Relaxed structures: P212121 BeO2H2(001) on Fm-3m NaCl(100)

4 cells of BeO2H2(001) on 5 of NaCl(100), with [010] along [01-3]; the film is strained by −1.0% and −3.9% in the plane and +2.7% along its normal. The learned potential PET-MAD placed the film on the substrate, for up to three pairs of terminations. DFT then relaxed up to 6 Å on each side of the interface, with the rest of the substrate held and the rest of the film rigid, and the same atoms of each slab alone.

The interface (40 Be, 35 Cl, 80 H, 35 Na and 80 O atoms), relaxed in r2SCAN+rVV10:
270
Lattice="3.9255 7.8509 0 -7.8509 3.9255 0 0 0 50.4" pbc="T T F"
Cl -1.96 1.96 6.787
Cl -5.885 5.886 6.787
Cl -1.96 5.886 6.787
Cl 1.966 5.886 6.787
Cl -1.96 9.811 6.787
Na -7.848 3.925 6.893
Na -3.922 3.925 6.893
Na 0.003 3.924 6.893
Na -3.922 7.85 6.893
Na 0.003 7.85 6.893
Na -1.952 1.968 9.6
Cl -7.848 3.925 9.632
Cl -3.923 3.925 9.632
Cl 0.002 3.925 9.632
Na -5.877 5.893 9.6
Na -1.952 5.893 9.6
Na 1.974 5.893 9.6
Cl -3.923 7.85 9.632
Cl 0.003 7.85 9.632
Na -1.952 9.819 9.6
Na 0 0 12.399
Cl -1.963 1.963 12.399
Na -3.926 3.925 12.399
Na 0 3.925 12.399
Cl -5.888 5.888 12.399
Cl -1.963 5.888 12.399
Cl 1.963 5.888 12.399
Na -3.925 7.851 12.399
Na 0 7.851 12.399
Cl -1.963 9.814 12.399
Cl 0 0 15.175
Na -1.963 1.963 15.175
Cl -3.926 3.925 15.175
Cl 0 3.925 15.175
Na -5.888 5.888 15.175
Na -1.963 5.888 15.175
Na 1.963 5.888 15.175
Cl -3.925 7.851 15.175
Cl 0 7.851 15.175
Na -1.963 9.814 15.175
Na 0 0 17.95
Cl -1.963 1.963 17.95
Na -3.926 3.925 17.95
Na 0 3.925 17.95
Cl -5.888 5.888 17.95
Cl -1.963 5.888 17.95
Cl 1.963 5.888 17.95
Na -3.925 7.851 17.95
Na 0 7.851 17.95
Cl -1.963 9.814 17.95
Na -1.974 1.934 20.735
Cl -3.911 3.937 20.68
Na -5.892 5.909 20.692
Na -1.939 9.792 20.718
Cl -3.928 11.75 20.669
Cl -0.035 3.909 20.78
Na 1.95 5.831 20.784
Na -1.952 5.896 20.79
Cl -3.902 7.844 20.773
Cl 0.007 7.816 20.766
Na 3.859 7.805 23.339
Na -3.842 3.925 23.371
Cl -5.927 5.867 23.407
Cl -1.998 1.865 23.5
Cl -1.86 9.934 23.464
Cl 1.988 5.762 23.584
Na 0.064 7.721 23.649
Na -0.116 3.842 23.708
Cl -2.006 5.905 23.699
Na -3.821 7.938 23.692
H -5.276 5.693 25.334
H -3.034 9.86 25.415
O 0.571 7.64 26.013
H 0.815 8.575 25.971
O -3.381 9.159 25.976
O -1.223 3.703 26.134
H -1.107 4.663 26.09
O -5.183 5.624 26.3
H 1.903 7.069 26.933
H -4.856 7.187 26.905
Be -4.607 9.299 26.851
Be -2.458 3.495 27.011
H -3.911 5.131 27.034
Be -0.598 7.452 26.961
H -2.094 8.99 26.972
H -0.073 3.13 27.05
Be -6.477 5.407 27.08
O -5.108 7.987 27.415
O -2.904 2.121 27.54
O -6.893 4.016 27.53
O 2.584 6.63 27.507
O -3.226 4.698 27.616
O -0.926 6.083 27.568
O -1.364 8.663 27.568
O 0.551 2.655 27.683
H -6.136 3.438 27.723
H -2.167 1.55 27.841
H -0.158 5.549 27.846
Be 3.614 7.478 28.429
Be -0.296 9.522 28.436
Be 1.637 3.595 28.467
Be -2.21 5.61 28.49
H -2.584 7.703 28.743
H -0.475 1.724 28.836
H -4.387 3.767 28.875
H 1.514 5.699 28.884
O -1.02 0.943 29.049
O -4.909 2.972 29.07
O 0.979 4.918 29.095
O -2.869 6.882 29.168
O -1.614 4.616 29.63
O -5.551 6.576 29.611
O 0.315 8.549 29.598
O -3.609 10.477 29.609
H -1.903 3.706 29.827
H 0.003 7.647 29.802
H -5.833 5.674 29.856
H -3.875 9.568 29.855
Be -4.066 6.859 30.229
Be 1.79 8.808 30.243
Be -2.128 10.778 30.239
Be -0.158 4.895 30.264
H 0.963 3.16 30.853
H -2.963 5.123 30.853
H 2.925 7.085 30.853
H -1 9.048 30.853
O -2.111 2.367 31.026
O -6.037 4.33 31.026
O -0.149 6.293 31.026
O -4.074 8.255 31.026
O 0.224 3.656 31.26
O -3.702 5.619 31.26
O 2.186 7.582 31.26
O -1.739 9.545 31.26
H -2.943 2.693 31.43
H -6.868 4.656 31.43
H -0.98 6.619 31.43
H -4.906 8.582 31.43
Be -0.884 2.787 32.033
Be -4.809 4.75 32.033
Be 1.079 6.712 32.033
Be -2.847 8.675 32.033
H -0.807 0.69 32.415
H -4.732 2.653 32.415
H 1.156 4.615 32.415
H -2.77 6.578 32.415
O -0.196 1.429 32.61
O -4.121 3.391 32.61
O 1.767 5.354 32.61
O -2.158 7.317 32.61
O -1.541 3.663 33.236
O -5.467 5.626 33.236
O 0.422 7.589 33.236
O -3.504 9.551 33.236
H -1.284 4.588 33.433
H -5.209 6.55 33.433
H 0.679 8.513 33.433
H -3.247 10.476 33.433
Be -3.036 3.39 33.823
Be -6.962 5.353 33.823
Be -1.073 7.316 33.823
Be -4.999 9.279 33.823
H -0.26 3.152 34.426
H -4.185 5.115 34.426
H 1.703 7.078 34.426
H -2.223 9.04 34.426
O -3.07 1.982 34.597
O -6.996 3.945 34.597
O -1.107 5.907 34.597
O -5.033 7.87 34.597
O 0.483 2.659 34.83
O -3.443 4.621 34.83
O 2.446 6.584 34.83
O -1.48 8.547 34.83
H -2.237 1.659 35.003
H -6.162 3.622 35.003
H -0.274 5.584 35.003
H -4.2 7.547 35.003
Be 1.592 3.526 35.604
Be -2.334 5.489 35.604
Be 3.555 7.452 35.604
Be -0.371 9.414 35.604
H -0.443 1.695 35.986
H -4.368 3.658 35.986
H 1.52 5.62 35.986
H -2.405 7.583 35.986
O -1.056 0.959 36.182
O -4.981 2.921 36.182
O 0.907 4.884 36.182
O -3.019 6.847 36.182
O -1.679 4.619 36.812
O -5.604 6.581 36.812
O 0.284 8.544 36.812
O -3.642 10.507 36.812
H -1.941 3.697 37.012
H -5.867 5.66 37.012
H 0.021 7.623 37.012
H -3.904 9.586 37.012
Be -0.181 4.885 37.393
Be -4.106 6.848 37.393
Be 1.782 8.811 37.393
Be -2.144 10.774 37.393
H 0.963 3.16 37.995
H -2.963 5.123 37.995
H 2.925 7.085 37.995
H -1 9.048 37.995
O -2.111 2.367 38.169
O -6.037 4.33 38.169
O -0.149 6.293 38.169
O -4.074 8.255 38.169
O 0.224 3.656 38.403
O -3.702 5.619 38.403
O 2.186 7.582 38.403
O -1.739 9.545 38.403
H -2.943 2.693 38.573
H -6.868 4.656 38.573
H -0.98 6.619 38.573
H -4.906 8.582 38.573
Be -0.888 2.796 39.178
Be -4.814 4.759 39.178
Be 1.074 6.722 39.178
Be -2.851 8.685 39.178
H -0.774 0.681 39.586
H -4.699 2.644 39.586
H 1.189 4.606 39.586
H -2.737 6.569 39.586
O -0.206 1.449 39.781
O -4.131 3.412 39.781
O 1.757 5.374 39.781
O -2.168 7.337 39.781
O -1.549 3.705 40.353
O -5.475 5.668 40.353
O 0.414 7.631 40.353
O -3.512 9.593 40.353
H -1.234 4.6 40.56
H -5.159 6.563 40.56
H 0.729 8.526 40.56
H -3.196 10.488 40.56
Be -3.017 3.486 40.97
Be -6.943 5.449 40.97
Be -1.055 7.412 40.97
Be -4.98 9.374 40.97
H -0.393 3.078 41.656
H -4.318 5.041 41.656
H 1.57 7.004 41.656
H -2.356 8.966 41.656
O -3.091 2.119 41.831
O -7.017 4.081 41.831
O -1.129 6.044 41.831
O -5.054 8.007 41.831
O 0.526 2.83 41.852
O -3.4 4.793 41.852
O 2.488 6.756 41.852
O -1.437 8.718 41.852
H -2.337 1.806 42.423
H -6.262 3.769 42.423
Be 1.37 3.972 42.433
H -0.374 5.731 42.423
Be -2.556 5.935 42.433
H -4.299 7.694 42.423
Be 3.333 7.897 42.433
Be -0.593 9.86 42.433
O -1.268 1.077 43.3
O -5.193 3.04 43.3
O 0.695 5.003 43.3
O -3.23 6.965 43.3
H -0.682 1.766 43.621
H -4.608 3.729 43.621
H 1.281 5.692 43.621
H -2.645 7.654 43.621

The strained slab of P212121 BeO2H2(001) alone (40 Be, 80 H and 80 O atoms), relaxed in r2SCAN+rVV10:
200
Lattice="3.9255 7.8509 0 -7.8509 3.9255 0 0 0 32" pbc="T T F"
H -1.124 4.427 7.068
H -5.053 6.386 7.062
H 0.838 8.35 7.069
H -3.087 10.312 7.066
O -1.316 3.549 7.407
O -5.244 5.509 7.404
O 0.646 7.473 7.408
O -3.279 9.434 7.405
H -0.081 3.131 8.29
Be -2.541 3.474 8.284
H -4.006 5.094 8.29
Be -6.468 5.434 8.282
H 1.883 7.057 8.291
Be -0.579 7.399 8.285
H -2.045 9.02 8.292
Be -4.504 9.36 8.282
O -2.942 2.115 8.869
O 0.618 2.719 8.889
O -6.869 4.075 8.867
O -3.307 4.683 8.89
O -0.979 6.039 8.868
O 2.581 6.644 8.89
O -4.906 8.001 8.866
O -1.346 8.609 8.891
H -2.195 1.526 9.069
H -6.124 3.484 9.069
H -0.232 5.45 9.069
H -4.16 7.411 9.067
Be 1.67 3.599 9.754
Be -2.256 5.563 9.754
Be 3.633 7.523 9.755
Be -0.293 9.489 9.753
H -0.474 1.773 10.155
H -4.4 3.737 10.155
H 1.489 5.699 10.156
H -2.436 7.661 10.157
O -0.991 0.98 10.376
O -4.917 2.944 10.377
O 0.971 4.907 10.377
O -2.954 6.869 10.378
O -1.643 4.612 10.929
O -5.569 6.573 10.93
O 0.321 8.539 10.929
O -3.605 10.496 10.929
H -1.92 3.699 11.134
H -5.846 5.66 11.136
H 0.044 7.626 11.135
H -3.882 9.583 11.135
Be -0.162 4.888 11.545
Be -4.088 6.851 11.545
Be 1.802 8.814 11.545
Be -2.125 10.776 11.545
H 0.967 3.157 12.152
H -2.958 5.12 12.152
H 2.93 7.082 12.152
H -0.996 9.045 12.152
O -2.107 2.364 12.325
O -6.032 4.327 12.325
O -0.144 6.289 12.325
O -4.07 8.252 12.325
O 0.228 3.653 12.559
O -3.698 5.616 12.559
O 2.191 7.579 12.559
O -1.735 9.542 12.559
H -2.939 2.69 12.729
H -6.864 4.653 12.729
H -0.976 6.616 12.729
H -4.901 8.579 12.729
Be -0.88 2.784 13.332
Be -4.805 4.747 13.332
Be 1.083 6.709 13.332
Be -2.842 8.672 13.332
H -0.803 0.687 13.714
H -4.728 2.65 13.714
H 1.16 4.612 13.714
H -2.765 6.575 13.714
O -0.191 1.426 13.909
O -4.117 3.388 13.909
O 1.771 5.351 13.909
O -2.154 7.314 13.909
O -1.537 3.66 14.535
O -5.462 5.623 14.535
O 0.426 7.585 14.535
O -3.5 9.548 14.535
H -1.279 4.584 14.732
H -5.205 6.547 14.732
H 0.683 8.51 14.732
H -3.242 10.473 14.732
Be -3.032 3.387 15.122
Be -6.957 5.35 15.122
Be -1.069 7.313 15.122
Be -4.995 9.275 15.122
H -0.256 3.149 15.725
H -4.181 5.112 15.725
H 1.707 7.075 15.725
H -2.218 9.037 15.725
O -3.066 1.979 15.896
O -6.991 3.942 15.896
O -1.103 5.904 15.896
O -5.029 7.867 15.896
O 0.487 2.656 16.129
O -3.438 4.618 16.129
O 2.45 6.581 16.129
O -1.476 8.544 16.129
H -2.233 1.656 16.302
H -6.158 3.619 16.302
H -0.27 5.581 16.302
H -4.195 7.544 16.302
Be 1.596 3.523 16.903
Be -2.329 5.486 16.903
Be 3.559 7.448 16.903
Be -0.367 9.411 16.903
H -0.438 1.692 17.285
H -4.364 3.655 17.285
H 1.524 5.617 17.285
H -2.401 7.58 17.285
O -1.052 0.955 17.481
O -4.977 2.918 17.481
O 0.911 4.881 17.481
O -3.015 6.844 17.481
O -1.674 4.615 18.111
O -5.6 6.578 18.111
O 0.288 8.541 18.111
O -3.637 10.504 18.111
H -1.937 3.694 18.311
H -5.862 5.657 18.311
H 0.026 7.62 18.311
H -3.9 9.582 18.311
Be -0.177 4.882 18.692
Be -4.102 6.845 18.692
Be 1.786 8.808 18.692
Be -2.14 10.771 18.692
H 0.967 3.157 19.294
H -2.958 5.12 19.294
H 2.93 7.082 19.294
H -0.996 9.045 19.294
O -2.107 2.364 19.467
O -6.032 4.327 19.467
O -0.144 6.289 19.467
O -4.07 8.252 19.467
O 0.228 3.653 19.702
O -3.698 5.616 19.702
O 2.191 7.579 19.702
O -1.735 9.542 19.702
H -2.939 2.69 19.872
H -6.864 4.653 19.872
H -0.976 6.616 19.872
H -4.901 8.579 19.872
Be -0.884 2.793 20.477
Be -4.81 4.756 20.477
Be 1.079 6.719 20.477
Be -2.847 8.681 20.477
H -0.77 0.678 20.885
H -4.695 2.641 20.885
H 1.193 4.603 20.885
H -2.732 6.566 20.885
O -0.201 1.446 21.079
O -4.127 3.409 21.079
O 1.762 5.371 21.079
O -2.164 7.334 21.079
O -1.545 3.702 21.652
O -5.47 5.665 21.652
O 0.418 7.627 21.652
O -3.508 9.59 21.652
H -1.229 4.597 21.859
H -5.155 6.56 21.859
H 0.734 8.523 21.859
H -3.192 10.485 21.859
Be -3.013 3.483 22.269
Be -6.938 5.446 22.269
Be -1.05 7.409 22.269
Be -4.976 9.371 22.269
H -0.389 3.075 22.955
H -4.314 5.038 22.955
H 1.574 7 22.955
H -2.351 8.963 22.955
O -3.087 2.115 23.13
O -7.013 4.078 23.13
O -1.124 6.041 23.13
O -5.05 8.004 23.13
O 0.53 2.827 23.151
O -3.396 4.79 23.151
O 2.493 6.753 23.151
O -1.433 8.715 23.151
H -2.332 1.803 23.722
H -6.258 3.765 23.722
Be 1.374 3.969 23.732
H -0.369 5.728 23.722
Be -2.551 5.931 23.732
H -4.295 7.691 23.722
Be 3.337 7.894 23.732
Be -0.588 9.857 23.732
O -1.263 1.074 24.599
O -5.189 3.037 24.599
O 0.699 4.999 24.599
O -3.226 6.962 24.599
H -0.678 1.763 24.92
H -4.603 3.726 24.92
H 1.285 5.688 24.92
H -2.641 7.651 24.92

The interface (40 Be, 35 Cl, 80 H, 35 Na and 80 O atoms), relaxed in r2SCAN+rVV10:
270
Lattice="3.9255 7.8509 0 -7.8509 3.9255 0 0 0 50.4" pbc="T T F"
Cl -1.96 1.96 6.595
Cl -5.885 5.886 6.595
Cl -1.96 5.886 6.595
Cl 1.966 5.886 6.595
Cl -1.96 9.811 6.595
Na -7.848 3.925 6.701
Na -3.922 3.925 6.701
Na 0.003 3.924 6.701
Na -3.922 7.85 6.701
Na 0.003 7.85 6.701
Na -1.952 1.968 9.409
Cl -7.848 3.925 9.44
Cl -3.923 3.925 9.44
Cl 0.002 3.925 9.44
Na -5.877 5.893 9.409
Na -1.952 5.893 9.409
Na 1.974 5.893 9.409
Cl -3.923 7.85 9.44
Cl 0.003 7.85 9.44
Na -1.952 9.819 9.409
Na 0 0 12.207
Cl -1.963 1.963 12.207
Na -3.926 3.925 12.207
Na 0 3.925 12.207
Cl -5.888 5.888 12.207
Cl -1.963 5.888 12.207
Cl 1.963 5.888 12.207
Na -3.925 7.851 12.207
Na 0 7.851 12.207
Cl -1.963 9.814 12.207
Cl 0 0 14.983
Na -1.963 1.963 14.983
Cl -3.926 3.925 14.983
Cl 0 3.925 14.983
Na -5.888 5.888 14.983
Na -1.963 5.888 14.983
Na 1.963 5.888 14.983
Cl -3.925 7.851 14.983
Cl 0 7.851 14.983
Na -1.963 9.814 14.983
Na 0 0 17.758
Cl -1.963 1.963 17.758
Na -3.926 3.925 17.758
Na 0 3.925 17.758
Cl -5.888 5.888 17.758
Cl -1.963 5.888 17.758
Cl 1.963 5.888 17.758
Na -3.925 7.851 17.758
Na 0 7.851 17.758
Cl -1.963 9.814 17.758
Na -1.945 5.871 20.472
Na 1.998 5.897 20.542
Cl -3.913 7.831 20.549
Cl 0.017 7.879 20.484
Cl 0.012 0.048 20.567
Na -1.946 1.995 20.596
Cl -3.931 3.912 20.56
Cl 0.037 3.912 20.569
Na -5.863 5.893 20.575
Na -1.993 9.819 20.552
Cl -1.847 5.8 23.15
Na 0.018 7.843 23.161
Cl 2.031 5.993 23.265
Cl -2.028 9.752 23.327
Na -0.046 0.107 23.399
Na -3.987 3.86 23.355
Na 0.143 4.002 23.43
Na -3.875 7.825 23.396
Cl -2.019 2.026 23.534
Cl -5.802 5.867 23.461
H -2.398 6.368 25.039
H -6.054 7.388 25.267
H -3.655 2.067 25.387
O 1.222 4.124 25.675
O -2.941 6.766 25.741
O 3.631 7.996 25.792
H -3.528 11.248 25.786
O -4.311 2.561 25.895
H -3.513 3.581 26.6
H 2.299 5.257 26.591
Be 2.494 7.444 26.646
H -1.762 7.46 26.613
H 0.384 1.346 26.684
Be -3.535 5.766 26.699
Be -1.391 9.57 26.651
Be 0.398 3.526 26.773
O -3.033 4.354 27.042
O -1.098 8.094 27
O 2.625 5.983 27.171
O 0.596 2.091 27.308
O 1.512 8.308 27.498
O -2.507 10.271 27.506
H -2.206 1.399 27.634
O -0.448 4.417 27.712
O -4.54 6.381 27.699
H -6.214 3.334 27.787
H -0.225 5.361 27.803
H -4.364 7.327 27.867
Be -1.982 4.166 28.223
Be 0.012 8.015 28.158
Be -3.972 9.92 28.208
Be -5.987 6.017 28.309
H 2.835 7.828 28.912
H -1.097 9.782 28.94
O -2.004 2.734 28.982
H 0.821 3.9 29.016
O -5.899 4.602 29.041
H -3.1 5.882 29.01
O 0.004 6.665 29.027
O -3.927 8.572 29.051
O 3.562 7.275 29.235
O -0.336 9.258 29.222
H -1.135 2.415 29.276
O 1.563 3.361 29.338
O -2.334 5.364 29.302
H -5.046 4.327 29.423
H 0.857 6.329 29.357
H -3.08 8.248 29.407
Be -3.156 2.265 30.034
Be -7.108 4.211 30.055
Be -1.191 6.199 30.056
Be -5.141 8.146 30.071
H 0.631 2.411 30.436
H 2.599 6.33 30.436
H -3.278 4.365 30.453
H -1.319 8.291 30.459
O 0.059 1.645 30.633
O -3.867 3.608 30.633
O 2.021 5.571 30.633
O -1.904 7.533 30.633
O -2.527 1.38 31.264
O -6.452 3.342 31.264
O -0.564 5.305 31.264
O -4.49 7.268 31.264
H -0.827 4.384 31.463
H -4.752 6.347 31.463
H 1.136 8.309 31.463
H -2.789 10.272 31.463
Be -1.029 1.647 31.844
Be -4.955 3.609 31.844
Be 0.934 5.572 31.844
Be -2.992 7.535 31.844
H -1.848 5.809 32.446
H -5.774 7.772 32.446
H 0.115 9.735 32.446
H -3.811 11.697 32.446
O -0.997 3.054 32.62
O -4.922 5.016 32.62
O 0.966 6.979 32.62
O -2.959 8.942 32.62
O -0.625 0.418 32.854
O -4.55 2.38 32.854
O 1.338 4.343 32.854
O -2.587 6.306 32.854
H -1.828 3.38 33.024
H -5.754 5.343 33.024
H 0.134 7.305 33.024
H -3.791 9.268 33.024
Be 0.231 3.474 33.627
Be -3.695 5.436 33.627
Be 2.194 7.399 33.627
Be -1.732 9.362 33.627
H 0.308 1.376 34.009
H -3.618 3.339 34.009
H 2.271 5.302 34.009
H -1.655 7.265 34.009
O 0.919 2.115 34.203
O -3.006 4.078 34.203
O 2.882 6.041 34.203
O -1.044 8.003 34.203
O -0.426 4.35 34.83
O -4.352 6.312 34.83
O 1.536 8.275 34.83
O -2.389 10.238 34.83
H -2.132 1.349 35.027
H -6.057 3.311 35.027
H -0.169 5.274 35.027
H -4.095 7.237 35.027
Be -1.921 4.077 35.417
Be -5.847 6.04 35.417
Be 0.041 8.002 35.417
Be -3.884 9.965 35.417
H 0.855 3.839 36.019
H -3.071 5.802 36.019
H 2.817 7.764 36.019
H -1.108 9.727 36.019
O -1.955 2.668 36.191
O -5.881 4.631 36.191
O 0.007 6.594 36.191
O -3.918 8.557 36.191
O 1.597 3.345 36.424
O -2.328 5.308 36.424
O 3.56 7.271 36.424
O -0.365 9.233 36.424
H -1.122 2.345 36.596
H -5.048 4.308 36.596
H 0.841 6.271 36.596
H -3.085 8.234 36.596
Be -3.182 2.25 37.198
Be -7.107 4.213 37.198
Be -1.219 6.175 37.198
Be -5.144 8.138 37.198
H 0.672 2.382 37.58
H -3.254 4.344 37.58
H 2.635 6.307 37.58
H -1.291 8.27 37.58
O 0.059 1.645 37.776
O -3.867 3.608 37.776
O 2.021 5.571 37.776
O -1.904 7.533 37.776
O -2.527 1.38 38.406
O -6.452 3.342 38.406
O -0.564 5.305 38.406
O -4.49 7.268 38.406
H -0.827 4.384 38.606
H -4.752 6.347 38.606
H 1.136 8.309 38.606
H -2.789 10.272 38.606
Be -1.03 1.629 38.987
Be -4.956 3.591 38.987
Be 0.932 5.554 38.987
Be -2.993 7.517 38.987
H -1.867 5.8 39.678
H -5.793 7.762 39.678
H 0.096 9.725 39.678
H -3.83 11.688 39.678
O -1.024 3.044 39.762
O -4.95 5.007 39.762
O 0.938 6.969 39.762
O -2.987 8.932 39.762
O -0.669 0.412 40.01
O -4.595 2.374 40.01
O 1.294 4.337 40.01
O -2.632 6.3 40.01
H -1.903 3.317 40.067
H -5.828 5.28 40.067
H 0.06 7.242 40.067
H -3.866 9.205 40.067
Be 0.169 3.529 40.814
Be -3.757 5.492 40.814
Be 2.132 7.455 40.814
Be -1.794 9.417 40.814
H 0.175 1.425 41.272
H -3.751 3.388 41.272
H 2.137 5.35 41.272
H -1.788 7.313 41.272
O 0.802 2.152 41.431
O -3.123 4.114 41.431
O 2.765 6.077 41.431
O -1.16 8.04 41.431
O -0.581 4.451 41.894
O -4.506 6.414 41.894
O 1.382 8.377 41.894
O -2.543 10.339 41.894
Be -1.9 3.788 42.336
Be -5.826 5.751 42.336
Be 0.062 7.713 42.336
Be -3.863 9.676 42.336
H -2.21 1.299 42.429
H -6.135 3.261 42.429
H -0.247 5.224 42.429
H -4.172 7.187 42.429
O -1.986 2.631 43.295
O -5.912 4.593 43.295
O -0.024 6.556 43.295
O -3.949 8.519 43.295
H -1.194 2.484 43.814
H -5.119 4.447 43.814
H 0.769 6.41 43.814
H -3.157 8.372 43.814

The strained slab of P212121 BeO2H2(001) alone (40 Be, 80 H and 80 O atoms), relaxed in r2SCAN+rVV10:
200
Lattice="3.9255 7.8509 0 -7.8509 3.9255 0 0 0 32" pbc="T T F"
H -1.989 5.8 6.691
H -5.911 7.763 6.691
H -0.026 9.724 6.689
H -3.949 11.688 6.692
O -0.62 0.456 7.212
O -4.548 2.417 7.209
O 1.344 4.381 7.211
O -2.585 6.344 7.21
H 0.318 1.437 8.083
H -3.608 3.403 8.086
H 2.279 5.362 8.084
H -1.643 7.327 8.084
Be 0.469 3.622 8.175
Be -3.459 5.585 8.176
Be 2.431 7.546 8.175
Be -1.496 9.509 8.175
O 0.726 2.167 8.626
O -3.199 4.131 8.63
O 2.689 6.092 8.627
O -1.235 8.056 8.628
O -0.522 4.407 9.079
O -4.451 6.371 9.079
O 1.439 8.332 9.078
O -2.488 10.296 9.078
H -2.28 1.42 9.249
H -6.209 3.384 9.249
H -0.315 5.346 9.25
H -4.245 7.31 9.251
Be -2.005 4.081 9.703
Be -5.932 6.043 9.703
Be -0.043 8.005 9.703
Be -3.97 9.968 9.703
O -1.972 2.698 10.51
H 0.839 3.903 10.451
O -5.896 4.66 10.509
H -3.086 5.868 10.451
O -0.009 6.622 10.509
H 2.802 7.828 10.451
O -3.935 8.585 10.509
H -1.124 9.792 10.45
O 1.593 3.371 10.748
O -2.333 5.335 10.747
O 3.556 7.296 10.748
O -0.371 9.26 10.747
H 0.848 6.308 10.849
H -3.079 8.27 10.85
H -1.116 2.385 10.85
H -5.04 4.346 10.851
Be -3.169 2.258 11.53
Be -7.093 4.222 11.53
Be -1.205 6.184 11.53
Be -5.131 8.147 11.53
H 0.638 2.402 11.924
H -3.288 4.365 11.925
H 2.601 6.327 11.924
H -1.324 8.29 11.925
O 0.057 1.642 12.109
O -3.869 3.605 12.109
O 2.02 5.567 12.109
O -1.906 7.53 12.109
O -2.529 1.377 12.739
O -6.454 3.339 12.739
O -0.566 5.302 12.739
O -4.491 7.265 12.739
H -0.829 4.381 12.939
H -4.754 6.343 12.939
H 1.134 8.306 12.939
H -2.791 10.269 12.939
Be -1.031 1.643 13.32
Be -4.957 3.606 13.32
Be 0.932 5.569 13.32
Be -2.994 7.531 13.32
H -1.85 5.806 13.922
H -5.775 7.769 13.922
H 0.113 9.732 13.922
H -3.813 11.694 13.922
O -0.999 3.05 14.095
O -4.924 5.013 14.095
O 0.964 6.976 14.095
O -2.961 8.939 14.095
O -0.626 0.414 14.33
O -4.552 2.377 14.33
O 1.336 4.34 14.33
O -2.589 6.303 14.33
H -1.83 3.377 14.5
H -5.756 5.339 14.5
H 0.132 7.302 14.5
H -3.793 9.265 14.5
Be 0.229 3.47 15.102
Be -3.697 5.433 15.102
Be 2.192 7.396 15.102
Be -1.734 9.359 15.102
H 0.306 1.373 15.484
H -3.62 3.336 15.484
H 2.269 5.299 15.484
H -1.657 7.261 15.484
O 0.917 2.112 15.679
O -3.008 4.075 15.679
O 2.88 6.038 15.679
O -1.046 8 15.679
O -0.428 4.346 16.306
O -4.354 6.309 16.306
O 1.534 8.272 16.306
O -2.391 10.235 16.306
H -2.134 1.345 16.503
H -6.059 3.308 16.503
H -0.171 5.271 16.503
H -4.096 7.234 16.503
Be -1.923 4.074 16.893
Be -5.849 6.037 16.893
Be 0.039 7.999 16.893
Be -3.886 9.962 16.893
H 0.853 3.836 17.495
H -3.073 5.798 17.495
H 2.816 7.761 17.495
H -1.11 9.724 17.495
O -1.957 2.665 17.666
O -5.883 4.628 17.666
O 0.005 6.591 17.666
O -3.92 8.553 17.666
O 1.596 3.342 17.9
O -2.33 5.305 17.9
O 3.558 7.268 17.9
O -0.367 9.23 17.9
H -1.124 2.342 18.072
H -5.05 4.305 18.072
H 0.839 6.268 18.072
H -3.087 8.23 18.072
Be -3.184 2.247 18.674
Be -7.109 4.21 18.674
Be -1.221 6.172 18.674
Be -5.146 8.135 18.674
H 0.67 2.378 19.056
H -3.255 4.341 19.056
H 2.633 6.304 19.056
H -1.293 8.267 19.056
O 0.057 1.642 19.252
O -3.869 3.605 19.252
O 2.02 5.567 19.252
O -1.906 7.53 19.252
O -2.529 1.377 19.882
O -6.454 3.339 19.882
O -0.566 5.302 19.882
O -4.491 7.265 19.882
H -0.829 4.381 20.082
H -4.754 6.343 20.082
H 1.134 8.306 20.082
H -2.791 10.269 20.082
Be -1.032 1.625 20.462
Be -4.958 3.588 20.462
Be 0.93 5.551 20.462
Be -2.995 7.514 20.462
O -1.026 3.041 21.238
O -4.952 5.003 21.238
H -1.869 5.796 21.154
O 0.936 6.966 21.238
H -5.794 7.759 21.154
O -2.989 8.929 21.238
H 0.094 9.722 21.154
H -3.832 11.685 21.154
O -0.671 0.409 21.486
O -4.597 2.371 21.486
H -1.905 3.314 21.543
O 1.292 4.334 21.486
H -5.83 5.276 21.543
O -2.634 6.297 21.486
H 0.058 7.239 21.543
H -3.867 9.202 21.543
Be 0.167 3.526 22.289
Be -3.758 5.489 22.289
Be 2.13 7.451 22.289
Be -1.796 9.414 22.289
H 0.173 1.422 22.748
H -3.753 3.385 22.748
H 2.135 5.347 22.748
H -1.79 7.31 22.748
O 0.8 2.149 22.907
O -3.125 4.111 22.907
O 2.763 6.074 22.907
O -1.162 8.037 22.907
O -0.583 4.448 23.369
O -4.508 6.411 23.369
O 1.38 8.373 23.369
O -2.545 10.336 23.369
Be -1.902 3.785 23.812
Be -5.828 5.747 23.812
Be 0.06 7.71 23.812
Be -3.865 9.673 23.812
H -2.211 1.296 23.904
H -6.137 3.258 23.904
H -0.249 5.221 23.904
H -4.174 7.184 23.904
O -1.988 2.627 24.771
O -5.914 4.59 24.771
O -0.026 6.553 24.771
O -3.951 8.516 24.771
H -1.196 2.481 25.29
H -5.121 4.444 25.29
H 0.767 6.406 25.29
H -3.158 8.369 25.29
